Relaxed structures: F-43m GaSb(110) on I4/mmm Ca2ZnN2(001)

3 cells of GaSb(110) on 6 of Ca2ZnN2(001), with [1-1-2] along [010]; the film is strained by +1.0% and −4.8% in the plane and +1.5% along its normal. The learned potential PET-MAD placed the film on the substrate, for up to three pairs of terminations. DFT then relaxed up to 6 Å on each side of the interface, with the rest of the substrate held and the rest of the film rigid, and the same atoms of each slab alone.

The interface (48 Ca, 33 Ga, 48 N, 33 Sb and 24 Zn atoms), relaxed in r2SCAN+rVV10:
186
Lattice="7.1265 0 0 0 10.6898 0 0 0 61.44" pbc="T T F"
Ca 0.001 0.002 6.753
Ca 3.565 0.002 6.753
Ca 0.001 3.565 6.753
Ca 3.565 3.565 6.753
Ca 0.001 7.128 6.753
Ca 3.565 7.128 6.753
N 1.78 1.784 6.995
N 5.343 1.784 6.995
N 1.78 5.347 6.995
N 5.343 5.347 6.995
N 1.78 8.911 6.995
N 5.343 8.911 6.995
Zn 1.783 1.784 8.822
Zn 5.346 1.784 8.822
Zn 1.783 5.347 8.822
Zn 5.346 5.347 8.822
Zn 1.783 8.91 8.822
Zn 5.346 8.91 8.822
N 1.784 1.78 10.642
N 5.347 1.78 10.642
N 1.784 5.343 10.642
N 5.347 5.343 10.642
N 1.784 8.906 10.642
N 5.347 8.906 10.642
Ca 0 -0.001 10.844
Ca 3.564 -0.001 10.844
Ca 0 3.562 10.844
Ca 3.564 3.562 10.844
Ca 0 7.126 10.844
Ca 3.564 7.126 10.844
Ca 1.782 1.782 13.011
Ca 5.345 1.782 13.011
Ca 1.782 5.345 13.011
Ca 5.345 5.345 13.011
Ca 1.782 8.908 13.011
Ca 5.345 8.908 13.011
N 0 0 13.224
N 3.563 0 13.224
N 0 3.563 13.224
N 3.563 3.563 13.224
N 0 7.127 13.224
N 3.563 7.127 13.224
Zn 0 0 15.05
Zn 3.563 0 15.05
Zn 0 3.563 15.05
Zn 3.563 3.563 15.05
Zn 0 7.127 15.05
Zn 3.563 7.127 15.05
N 0 0 16.876
N 3.563 0 16.876
N 0 3.563 16.876
N 3.563 3.563 16.876
N 0 7.127 16.876
N 3.563 7.127 16.876
Ca 1.782 1.782 17.089
Ca 5.345 1.782 17.089
Ca 1.782 5.345 17.089
Ca 5.345 5.345 17.089
Ca 1.782 8.908 17.089
Ca 5.345 8.908 17.089
Ca 0 0 19.276
Ca 3.563 0 19.276
Ca 0 3.563 19.276
Ca 3.563 3.563 19.276
Ca 0 7.127 19.276
Ca 3.563 7.127 19.276
N 1.782 1.782 19.488
N 5.345 1.782 19.488
N 1.782 5.345 19.488
N 5.345 5.345 19.488
N 1.782 8.908 19.488
N 5.345 8.908 19.488
Zn 1.782 1.782 21.315
Zn 5.345 1.782 21.315
Zn 1.782 5.345 21.315
Zn 5.345 5.345 21.315
Zn 1.782 8.908 21.315
Zn 5.345 8.908 21.315
N 1.782 1.782 23.141
N 5.345 1.782 23.141
N 1.782 5.345 23.141
N 5.345 5.345 23.141
N 1.782 8.908 23.141
N 5.345 8.908 23.141
Ca 0 0 23.354
Ca 3.563 0 23.354
Ca 0 3.563 23.354
Ca 3.563 3.563 23.354
Ca 0 7.127 23.354
Ca 3.563 7.127 23.354
Ca 1.775 1.777 25.52
Ca 5.354 1.772 25.509
Ca 1.793 5.338 25.555
Ca 5.334 5.337 25.555
N 3.563 7.131 25.649
Ca 1.79 8.911 25.554
Ca 5.333 8.918 25.563
N 0.002 3.566 25.666
N -0.001 10.681 25.693
N 3.567 10.68 25.727
N 3.566 3.568 25.758
N 7.123 7.118 26.121
Zn 3.542 0.007 27.545
Zn 7.114 3.596 27.478
Zn 3.582 7.107 27.465
Zn 0.009 10.665 27.514
Zn 3.596 3.518 27.575
Zn 7.057 7.097 27.946
N 7.122 3.627 29.281
N 3.571 7.063 29.259
N 0.003 10.634 29.322
N 3.528 0.007 29.361
N 3.582 3.508 29.407
Ca 5.375 1.748 29.592
Ca 1.914 5.213 29.605
Ca 1.808 8.994 29.625
Ca 1.794 1.781 29.726
Ca 5.254 5.249 29.762
Ca 5.242 9.006 29.846
N 7.066 7.135 29.888
Ga 0.302 6.785 31.731
Sb 0.333 3.931 32.135
Sb 2.843 7.578 32.332
Sb 5.022 0.436 32.491
Ga 5.153 3.014 32.94
Ga 2.74 10.088 33.077
Sb 6.225 7.56 34.35
Ga 1.128 3.324 34.614
Sb 3.629 4.174 34.699
Ga 3.725 6.834 34.702
Ga 6.023 10.169 34.737
Sb 1.226 0.642 34.763
Ga 0.051 6.81 36.757
Sb 4.886 0.534 36.864
Ga 4.823 3.19 36.864
Sb 0.11 4.161 36.885
Sb 2.513 7.694 36.865
Ga 2.454 10.336 36.885
Sb 1.309 0.555 39.052
Ga 1.26 3.202 39.053
Sb 3.685 4.118 39.052
Ga 3.636 6.765 39.053
Sb 6.06 7.681 39.052
Ga 6.011 10.329 39.053
Sb 4.873 0.555 41.246
Ga 4.824 3.202 41.246
Sb 0.122 4.118 41.246
Ga 0.073 6.765 41.246
Sb 2.497 7.681 41.246
Ga 2.448 10.329 41.246
Sb 1.309 0.555 43.439
Ga 1.26 3.202 43.439
Sb 3.685 4.118 43.439
Ga 3.636 6.765 43.439
Sb 6.06 7.681 43.439
Ga 6.011 10.329 43.439
Sb 4.873 0.555 45.632
Ga 4.824 3.202 45.633
Sb 0.122 4.118 45.632
Ga 0.073 6.765 45.633
Sb 2.497 7.681 45.632
Ga 2.448 10.329 45.633
Sb 1.309 0.555 47.825
Ga 1.26 3.202 47.826
Sb 3.685 4.118 47.825
Ga 3.636 6.765 47.826
Sb 6.06 7.681 47.825
Ga 6.011 10.329 47.826
Sb 4.888 0.537 50.039
Ga 4.83 3.185 49.998
Sb 0.137 4.101 50.039
Ga 0.08 6.748 49.998
Sb 2.512 7.664 50.039
Ga 2.455 10.311 49.998
Sb 1.299 0.553 52.168
Sb 3.674 4.117 52.168
Sb 6.05 7.68 52.168
Ga 1.231 3.209 52.309
Ga 3.606 6.773 52.309
Ga 5.982 10.336 52.309
Ga 5.219 2.939 53.906
Ga 0.468 6.502 53.906
Ga 2.844 10.066 53.906
Sb 5.082 0.441 54.696
Sb 0.331 4.005 54.696
Sb 2.706 7.568 54.696

The strained slab of F-43m GaSb(110) alone (33 Ga and 33 Sb atoms), relaxed in r2SCAN+rVV10:
66
Lattice="7.1265 0 0 0 10.6898 0 0 0 35.84" pbc="T T F"
Sb 5.108 0.46 6.662
Sb 0.357 4.023 6.661
Sb 2.732 7.587 6.661
Ga 5.233 2.971 7.434
Ga 0.482 6.534 7.433
Ga 2.858 10.098 7.434
Ga 1.239 3.221 9.051
Ga 3.615 6.784 9.051
Ga 5.99 10.347 9.051
Sb 1.312 0.568 9.189
Sb 3.687 4.131 9.189
Sb 6.063 7.694 9.188
Sb 4.906 0.547 11.312
Sb 0.155 4.111 11.312
Sb 2.53 7.674 11.312
Ga 4.847 3.196 11.368
Ga 0.096 6.76 11.368
Ga 2.471 10.323 11.368
Sb 1.324 0.563 13.534
Ga 1.275 3.211 13.534
Sb 3.7 4.126 13.534
Ga 3.65 6.774 13.534
Sb 6.075 7.69 13.534
Ga 6.026 10.337 13.534
Sb 4.887 0.563 15.727
Ga 4.838 3.211 15.728
Sb 0.136 4.126 15.727
Ga 0.087 6.774 15.728
Sb 2.512 7.69 15.727
Ga 2.463 10.337 15.728
Sb 1.324 0.563 17.921
Ga 1.275 3.211 17.921
Sb 3.7 4.126 17.921
Ga 3.65 6.774 17.921
Sb 6.075 7.69 17.921
Ga 6.026 10.337 17.921
Sb 4.887 0.563 20.114
Ga 4.838 3.211 20.114
Sb 0.136 4.126 20.114
Ga 0.087 6.774 20.114
Sb 2.512 7.69 20.114
Ga 2.463 10.337 20.114
Sb 1.324 0.563 22.307
Ga 1.275 3.211 22.308
Sb 3.7 4.126 22.307
Ga 3.65 6.774 22.308
Sb 6.075 7.69 22.307
Ga 6.026 10.337 22.308
Sb 4.902 0.546 24.521
Ga 4.845 3.193 24.479
Sb 0.151 4.109 24.521
Ga 0.094 6.756 24.479
Sb 2.527 7.673 24.521
Ga 2.47 10.32 24.479
Sb 1.313 0.562 26.649
Sb 3.689 4.125 26.649
Sb 6.064 7.688 26.649
Ga 1.246 3.218 26.791
Ga 3.621 6.781 26.791
Ga 5.997 10.345 26.791
Ga 5.234 2.948 28.388
Ga 0.483 6.511 28.388
Ga 2.858 10.074 28.388
Sb 5.096 0.45 29.178
Sb 0.345 4.013 29.178
Sb 2.721 7.576 29.178
